Relaxed crystal structures

Bi16Ge2Si10O47(O2) (P1), relaxed in HSE06:
{"group": "P1", "cell": {"a": 10.374, "b": 10.484, "c": 10.479, "alpha": 89.19, "beta": 90.31, "gamma": 89.99}, "sites": [["O", "1a", 0.03, 0.084, 0.262], ["O", "1a", 0.1096, 0.1659, 0.3371], ["O", "1a", 0.1314, 0.28, 0.0583], ["O", "1a", 0.2827, 0.0542, 0.1271], ["O", "1a", 0.5542, 0.6326, 0.788], ["O", "1a", 0.6338, 0.7884, 0.5628], ["O", "1a", 0.7842, 0.5574, 0.6329], ["O", "1a", 0.4375, 0.8651, 0.7856], ["O", "1a", 0.8608, 0.7899, 0.4358], ["O", "1a", 0.7823, 0.4465, 0.8689], ["O", "1a", 0.9243, 0.376, 0.2846], ["O", "1a", 0.366, 0.2873, 0.9443], ["O", "1a", 0.2897, 0.9313, 0.3598], ["O", "1a", 0.9267, 0.6308, 0.2077], ["O", "1a", 0.6313, 0.2108, 0.9345], ["O", "1a", 0.2127, 0.934, 0.6202], ["O", "1a", 0.4405, 0.1342, 0.7146], ["O", "1a", 0.1305, 0.7024, 0.4441], ["O", "1a", 0.704, 0.4385, 0.1312], ["O", "1a", 0.5587, 0.3649, 0.709], ["O", "1a", 0.3704, 0.7161, 0.5538], ["O", "1a", 0.7031, 0.5599, 0.3636], ["O", "1a", 0.0712, 0.8449, 0.2052], ["O", "1a", 0.8632, 0.2117, 0.0523], ["O", "1a", 0.2157, 0.0681, 0.8651], ["O", "1a", 0.3778, 0.3075, 0.5409], ["O", "1a", 0.316, 0.5405, 0.3896], ["O", "1a", 0.5337, 0.3817, 0.3081], ["O", "1a", 0.8829, 0.8088, 0.0362], ["O", "1a", 0.8072, 0.0362, 0.8826], ["O", "1a", 0.0357, 0.8783, 0.8156], ["O", "1a", 0.1076, 0.6718, 0.0359], ["O", "1a", 0.6865, 0.037, 0.1114], ["O", "1a", 0.0319, 0.1265, 0.6793], ["O", "1a", 0.6088, 0.1879, 0.5364], ["O", "1a", 0.2072, 0.5446, 0.631], ["O", "1a", 0.5327, 0.6138, 0.1852], ["O", "1a", 0.867, 0.1962, 0.4682], ["O", "1a", 0.1878, 0.4585, 0.8855], ["O", "1a", 0.4589, 0.8837, 0.1825], ["O", "1a", 0.379, 0.6899, 0.96], ["O", "1a", 0.6822, 0.9617, 0.3848], ["O", "1a", 0.9596, 0.3856, 0.7023], ["O", "1a", 0.6135, 0.8064, 0.9598], ["O", "1a", 0.8088, 0.9618, 0.6137], ["O", "1a", 0.9567, 0.6192, 0.8071], ["O", "1a", 0.1069, 0.365, 0.4779], ["O", "1a", 0.3025, 0.4582, 0.1183], ["O", "1a", 0.4551, 0.1144, 0.3025], ["Bi", "1a", 0.0889, 0.0799, 0.0616], ["Bi", "1a", 0.5839, 0.5902, 0.5878], ["Bi", "1a", 0.4149, 0.9118, 0.5845], ["Bi", "1a", 0.9041, 0.5902, 0.4075], ["Bi", "1a", 0.5821, 0.4118, 0.908], ["Bi", "1a", 0.903, 0.4108, 0.0832], ["Bi", "1a", 0.418, 0.09, 0.9126], ["Bi", "1a", 0.0888, 0.9019, 0.4007], ["Bi", "1a", 0.3335, 0.343, 0.3429], ["Bi", "1a", 0.8337, 0.835, 0.8393], ["Bi", "1a", 0.1588, 0.6604, 0.8384], ["Bi", "1a", 0.6577, 0.8384, 0.1586], ["Bi", "1a", 0.8275, 0.1588, 0.6656], ["Bi", "1a", 0.6542, 0.1602, 0.3374], ["Bi", "1a", 0.1617, 0.3482, 0.675], ["Bi", "1a", 0.3329, 0.6589, 0.1586], ["Ge", "1a", 0.9942, 0.2751, 0.3967], ["Si", "1a", 0.371, -0.003, 0.244], ["Si", "1a", 0.247, 0.3707, 0.0025], ["Si", "1a", 0.8704, 0.5021, 0.7516], ["Si", "1a", 0.496, 0.7487, 0.8731], ["Si", "1a", 0.7476, 0.8759, 0.499], ["Ge", "1a", 0.1239, 0.0008, 0.742], ["Si", "1a", -0.0032, 0.7402, 0.121], ["Si", "1a", 0.7475, 0.1238, -0.0036], ["Si", "1a", 0.6192, 0.4985, 0.2474], ["Si", "1a", 0.4967, 0.2495, 0.6251], ["Si", "1a", 0.253, 0.6249, 0.5036]]}

Bi16Ge2Si10O47(O2) (P1), relaxed in HSE06:
{"group": "P1", "cell": {"a": 10.369, "b": 10.348, "c": 10.425, "alpha": 89.45, "beta": 90.09, "gamma": 89.71}, "sites": [["O", "1a", 0.99, 0.115, 0.275], ["O", "1a", 0.1685, 0.2537, 0.2929], ["O", "1a", 0.0834, 0.293, 0.0427], ["O", "1a", 0.253, 0.0622, 0.1158], ["O", "1a", 0.5337, 0.643, 0.7827], ["O", "1a", 0.6119, 0.7996, 0.5548], ["O", "1a", 0.7675, 0.5637, 0.6262], ["O", "1a", 0.4068, 0.8704, 0.7811], ["O", "1a", 0.8436, 0.7979, 0.4327], ["O", "1a", 0.7509, 0.4624, 0.8643], ["O", "1a", 0.9095, 0.3872, 0.2717], ["O", "1a", 0.3474, 0.2889, 0.9379], ["O", "1a", 0.26, 0.9658, 0.3619], ["O", "1a", 0.9096, 0.6448, 0.2028], ["O", "1a", 0.605, 0.2209, 0.9231], ["O", "1a", 0.185, 0.9417, 0.6262], ["O", "1a", 0.4147, 0.1384, 0.7036], ["O", "1a", 0.1125, 0.7152, 0.427], ["O", "1a", 0.6777, 0.4536, 0.1252], ["O", "1a", 0.5249, 0.3762, 0.7009], ["O", "1a", 0.3463, 0.7207, 0.5437], ["O", "1a", 0.6875, 0.5692, 0.3605], ["O", "1a", 0.0428, 0.8695, 0.2038], ["O", "1a", 0.8324, 0.2266, 0.0514], ["O", "1a", 0.1852, 0.0723, 0.8517], ["O", "1a", 0.3528, 0.3084, 0.5258], ["O", "1a", 0.2871, 0.5394, 0.3821], ["O", "1a", 0.5156, 0.3971, 0.3098], ["O", "1a", 0.8622, 0.8255, 0.031], ["O", "1a", 0.7862, 0.0505, 0.8771], ["O", "1a", 0.0102, 0.8968, 0.802], ["O", "1a", 0.092, 0.6944, 0.0332], ["O", "1a", 0.6615, 0.0519, 0.107], ["O", "1a", 0.0153, 0.126, 0.6705], ["O", "1a", 0.5899, 0.1993, 0.5299], ["O", "1a", 0.1708, 0.5541, 0.6201], ["O", "1a", 0.5087, 0.6335, 0.1918], ["O", "1a", 0.8453, 0.2067, 0.4524], ["O", "1a", 0.1719, 0.48, 0.8765], ["O", "1a", 0.4349, 0.9067, 0.1923], ["O", "1a", 0.3594, 0.6953, 0.9608], ["O", "1a", 0.6667, 0.9748, 0.3781], ["O", "1a", 0.937, 0.3886, 0.7176], ["O", "1a", 0.5859, 0.823, 0.9565], ["O", "1a", 0.7876, 0.9722, 0.6096], ["O", "1a", 0.9342, 0.6314, 0.8065], ["O", "1a", 0.0549, 0.3605, 0.4829], ["O", "1a", 0.2895, 0.4604, 0.1349], ["O", "1a", 0.4229, 0.154, 0.287], ["Bi", "1a", 0.0491, 0.089, 0.0785], ["Bi", "1a", 0.567, 0.5992, 0.5816], ["Bi", "1a", 0.3847, 0.9217, 0.579], ["Bi", "1a", 0.892, 0.5901, 0.4012], ["Bi", "1a", 0.5519, 0.4207, 0.9025], ["Bi", "1a", 0.8806, 0.4262, 0.0719], ["Bi", "1a", 0.3839, 0.0876, 0.9047], ["Bi", "1a", 0.0584, 0.9194, 0.4027], ["Bi", "1a", 0.3275, 0.3471, 0.3315], ["Bi", "1a", 0.811, 0.8498, 0.8319], ["Bi", "1a", 0.1364, 0.6781, 0.8304], ["Bi", "1a", 0.6324, 0.8549, 0.1569], ["Bi", "1a", 0.8137, 0.1745, 0.6541], ["Bi", "1a", 0.6586, 0.1764, 0.3371], ["Bi", "1a", 0.1327, 0.3509, 0.666], ["Bi", "1a", 0.3091, 0.6752, 0.1596], ["Ge", "1a", -0.0095, 0.2653, 0.3604], ["Si", "1a", 0.3408, 1.025, 0.2411], ["Ge", "1a", 0.2209, 0.3785, 0.0018], ["Si", "1a", 0.8473, 0.5125, 0.7516], ["Si", "1a", 0.4728, 0.7577, 0.8701], ["Si", "1a", 0.7289, 0.8851, 0.4939], ["Si", "1a", 0.0991, 0.0097, 0.7378], ["Si", "1a", 0.9754, 0.7582, 0.1175], ["Si", "1a", 0.7207, 0.1376, 0.9894], ["Si", "1a", 0.6, 0.5164, 0.2435], ["Si", "1a", 0.4725, 0.2555, 0.6168], ["Si", "1a", 0.2267, 0.6315, 0.4957]]}
